Relaxed structures from a DFT study of the reaction N-SiH2Cl* + NH2 → N-SiHCl* + NH3 (hydrogen abstraction by a radical; following N-H* + SiH2Cl2 → N-SiH2Cl* + HCl; the grafted Si is bonded to one NH of the surface) on β-Si3N4(0001) with 6.0 NH2 and 6.0 NH per nm²

They can include metastable forms, forms that only their symmetry keeps from distorting, and reference structures, such as a clean host or a free molecule. Many lattices were held, and may come from another functional. Learned potentials proposed many of the starting structures, and made any amorphous part.

A slab (1 Cl, 45 H, 69 N and 46 Si atoms, net moment 1 μB), relaxed in r2SCAN+rVV10 with the first 60 atoms held:
161
Lattice="13.1581 0 0 -6.5791 11.3953 0 0 0 25" pbc="T T F"
H 10.907 0.976 6
H 6.859 1.361 6
H 1.971 1.461 6
H 4.328 4.775 6
H 0.28 5.159 6
H 8.55 5.26 6
H -2.251 8.573 6
H 6.859 8.958 6
H 1.971 9.058 6
H 4.546 1.866 6.36
H -0.657 2.727 6.36
H 9.269 3.005 6.359
H -2.033 5.664 6.36
H 5.922 6.525 6.36
H 2.689 6.803 6.359
H 4.546 9.463 6.36
H -0.657 10.323 6.36
H -3.89 10.602 6.359
N 8.772 0 7.197
Si 10.487 0.212 7.197
Si 7.731 1.379 7.197
Si 1.52 2.207 7.197
N -0.203 2.392 7.197
N 4.609 2.426 7.197
N 8.752 2.779 7.197
N 2.193 3.798 7.197
Si 3.908 4.011 7.197
Si 1.152 5.177 7.197
Si 8.099 6.006 7.197
N -1.97 6.225 7.197
N 6.376 6.191 7.197
N 2.173 6.577 7.197
N -4.386 7.597 7.197
Si -2.672 7.809 7.197
Si 7.731 8.975 7.197
Si 1.52 9.804 7.197
N -0.203 9.989 7.197
N 4.609 10.023 7.197
N -4.406 10.375 7.197
N 4.386 0 8.649
N 10.985 1.02 8.649
N 1.97 1.372 8.649
N 6.783 1.406 8.649
Si 5.059 1.591 8.649
Si -1.152 2.42 8.649
Si 9.251 3.586 8.649
N -2.193 3.799 8.649
N 4.406 4.818 8.649
N 0.203 5.205 8.649
N 8.549 5.171 8.649
Si -1.52 5.389 8.649
Si 5.427 6.218 8.649
Si 2.672 7.384 8.649
N 4.386 7.597 8.649
N -2.173 8.617 8.649
N 1.97 8.969 8.649
N 6.782 9.003 8.649
Si 5.059 9.188 8.649
Si -1.152 10.017 8.649
Si -3.908 11.183 8.649
Si 10.492 0.201 10.103
Si 7.738 1.391 10.103
Si 1.504 2.207 10.102
N -0.22 2.391 10.095
N 4.619 2.414 10.094
N 8.761 2.791 10.094
N 2.192 3.798 10.132
Si 3.914 3.998 10.101
Si 1.158 5.188 10.102
Si 8.087 6.006 10.102
N -1.961 6.212 10.094
N 6.362 6.19 10.093
N 2.183 6.589 10.093
N -4.385 7.597 10.131
Si -2.664 7.797 10.102
Si 7.74 8.987 10.101
Si 1.504 9.803 10.1
N -0.22 9.988 10.094
N 4.617 10.011 10.094
N -4.4 10.39 10.094
N 2.192 11.393 10.135
Si 2.674 7.398 11.55
N 4.383 0.002 11.642
N 10.986 1.002 11.558
N 1.949 1.377 11.556
N 6.797 1.42 11.556
Si 5.079 1.587 11.555
Si -1.165 2.408 11.557
Si 9.246 3.601 11.556
N -2.193 3.799 11.645
N 4.41 4.803 11.554
N 0.216 5.226 11.557
N 8.532 5.174 11.555
Si -1.506 5.387 11.556
Si 5.42 6.205 11.554
N 4.39 7.598 11.646
N -2.169 8.6 11.556
N 1.946 8.967 11.556
N 6.797 9.016 11.555
Si 5.08 9.185 11.551
Si -1.168 10.007 11.553
Si -3.914 11.2 11.556
N -0.158 2.424 12.937
N 4.561 2.452 12.934
N 8.754 2.723 12.935
N 6.424 6.22 12.935
N -2.019 6.252 12.936
N 2.201 6.513 12.942
N -0.163 10.027 12.933
N 4.563 10.055 12.928
N -4.405 10.323 12.938
Si 10.475 0.232 13.026
Si 7.717 1.368 13.029
Si 1.536 2.209 13.02
Si 3.899 4.02 13.014
Si 1.143 5.158 13.019
Si 8.12 6.006 13.02
Si -2.68 7.826 13.023
Si 7.725 8.961 13.019
Si 1.525 9.819 13.006
N 2.193 3.8 13.18
N -4.386 7.598 13.183
N 2.19 11.393 13.195
H 4.152 1.818 13.622
H 9.504 2.685 13.627
H -0.501 3.098 13.623
H -2.433 5.619 13.622
H 3.005 6.374 13.563
H 6.085 6.901 13.616
H 4.238 9.418 13.649
H -3.644 10.274 13.618
H -0.505 10.703 13.618
H 1.898 7.888 14.212
N 10.916 1.129 14.43
N 6.715 1.302 14.42
N 2.1 1.379 14.424
N 4.334 4.939 14.413
N 0.145 5.108 14.424
N 8.678 5.174 14.424
N -2.241 8.73 14.425
N 1.978 8.897 14.404
N 6.72 8.895 14.427
H 5.315 5.146 14.544
H -0.522 5.858 14.549
H 1.798 0.423 14.554
H 11.896 1.339 14.561
H 6.049 2.04 14.586
H 8.367 4.222 14.567
H -1.264 8.945 14.576
H 6.103 9.679 14.595
H 10.489 0.796 15.287
H 7.126 0.944 15.272
H 2.04 1.908 15.284
H 3.903 4.626 15.273
H 0.641 4.91 15.284
H 8.639 5.71 15.281
H -2.687 8.432 15.283
H 7.219 8.645 15.272
Si 2.366 9.345 15.984
H 2.601 8.115 16.791
Cl 0.825 10.366 16.966

A slab (1 Cl, 45 H, 69 N and 46 Si atoms, net moment 1 μB), relaxed in r2SCAN+rVV10 with the first 60 atoms held:
161
Lattice="13.1581 0 0 -6.5791 11.3953 0 0 0 25" pbc="T T F"
H 10.907 0.976 6
H 6.859 1.361 6
H 1.971 1.461 6
H 4.328 4.775 6
H 0.28 5.159 6
H 8.55 5.26 6
H -2.251 8.573 6
H 6.859 8.958 6
H 1.971 9.058 6
H 4.546 1.866 6.36
H -0.657 2.727 6.36
H 9.268 3.005 6.359
H -2.033 5.664 6.36
H 5.922 6.525 6.36
H 2.69 6.803 6.359
H 4.546 9.463 6.36
H -0.657 10.323 6.36
H -3.89 10.602 6.359
N 8.772 0 7.197
Si 10.487 0.212 7.197
Si 7.731 1.378 7.197
Si 1.52 2.207 7.197
N -0.203 2.392 7.197
N 4.609 2.426 7.197
N 8.752 2.779 7.197
N 2.193 3.798 7.197
Si 3.908 4.011 7.197
Si 1.152 5.177 7.197
Si 8.099 6.006 7.197
N -1.97 6.225 7.197
N 6.376 6.19 7.197
N 2.173 6.577 7.197
N -4.386 7.597 7.197
Si -2.672 7.809 7.197
Si 7.731 8.975 7.197
Si 1.52 9.804 7.197
N -0.203 9.989 7.197
N 4.609 10.023 7.197
N -4.406 10.375 7.197
N 4.386 0 8.649
N 10.985 1.02 8.649
N 1.97 1.372 8.649
N 6.782 1.406 8.649
Si 5.059 1.591 8.649
Si -1.152 2.42 8.649
Si 9.251 3.586 8.649
N -2.193 3.798 8.649
N 4.406 4.818 8.649
N 0.203 5.205 8.649
N 8.549 5.171 8.649
Si -1.52 5.39 8.649
Si 5.427 6.218 8.649
Si 2.672 7.384 8.649
N 4.386 7.597 8.649
N -2.173 8.617 8.649
N 1.97 8.969 8.649
N 6.782 9.003 8.649
Si 5.059 9.188 8.649
Si -1.152 10.017 8.649
Si -3.908 11.183 8.649
Si 10.492 0.201 10.103
Si 7.738 1.391 10.103
Si 1.504 2.207 10.103
N -0.221 2.391 10.096
N 4.618 2.414 10.094
N 8.761 2.791 10.094
N 2.192 3.798 10.132
Si 3.913 3.998 10.101
Si 1.158 5.188 10.102
Si 8.087 6.006 10.102
N -1.962 6.212 10.094
N 6.361 6.189 10.093
N 2.183 6.588 10.093
N -4.385 7.597 10.131
Si -2.665 7.798 10.103
Si 7.74 8.987 10.101
Si 1.503 9.804 10.1
N -0.22 9.988 10.094
N 4.617 10.011 10.094
N -4.4 10.391 10.094
N 2.192 11.393 10.135
Si 2.675 7.398 11.548
N 4.382 0.003 11.642
N 10.987 1.001 11.56
N 1.947 1.377 11.558
N 6.797 1.421 11.556
Si 5.078 1.587 11.555
Si -1.166 2.407 11.559
Si 9.246 3.601 11.556
N -2.193 3.799 11.646
N 4.41 4.803 11.554
N 0.216 5.226 11.558
N 8.532 5.174 11.555
Si -1.507 5.387 11.557
Si 5.42 6.205 11.554
N 4.391 7.598 11.645
N -2.169 8.6 11.557
N 1.946 8.966 11.556
N 6.797 9.017 11.555
Si 5.079 9.185 11.552
Si -1.17 10.008 11.553
Si -3.915 11.201 11.556
N -0.159 2.424 12.94
N 4.56 2.452 12.934
N 8.754 2.722 12.935
N 6.425 6.22 12.935
N -2.018 6.253 12.937
N 2.203 6.512 12.94
N -0.165 10.029 12.932
N 4.559 10.052 12.929
N -4.405 10.323 12.938
Si 10.473 0.23 13.027
Si 7.717 1.368 13.029
Si 1.535 2.209 13.022
Si 3.898 4.02 13.014
Si 1.144 5.159 13.019
Si 8.12 6.006 13.02
Si -2.68 7.826 13.024
Si 7.726 8.96 13.019
Si 1.523 9.818 13.004
N 2.193 3.8 13.181
N -4.386 7.597 13.183
N 2.188 11.393 13.195
H 4.152 1.818 13.622
H 9.503 2.686 13.627
H -0.505 3.093 13.629
H -2.429 5.619 13.624
H 3.007 6.375 13.561
H 6.085 6.901 13.616
H 4.225 9.414 13.646
H -3.643 10.273 13.618
H -0.506 10.704 13.619
H 1.891 7.883 14.195
N 10.911 1.122 14.435
N 6.714 1.305 14.419
N 2.1 1.379 14.425
N 4.335 4.939 14.413
N 0.149 5.119 14.428
N 8.678 5.173 14.425
N -2.242 8.73 14.426
N 1.975 8.89 14.398
N 6.72 8.894 14.426
H 5.317 5.145 14.543
H -0.511 5.877 14.544
H 1.799 0.422 14.555
H 11.89 1.331 14.578
H 6.048 2.045 14.584
H 8.366 4.222 14.568
H -1.268 8.953 14.58
H 6.1 9.677 14.589
H 10.469 0.8 15.288
H 7.118 0.943 15.272
H 2.038 1.908 15.285
H 3.905 4.626 15.274
H 0.657 4.947 15.287
H 8.638 5.71 15.281
H -2.691 8.437 15.284
H 7.218 8.649 15.273
Si 2.246 9.335 16.003
H 2.506 8.108 16.808
Cl 0.595 10.252 16.907
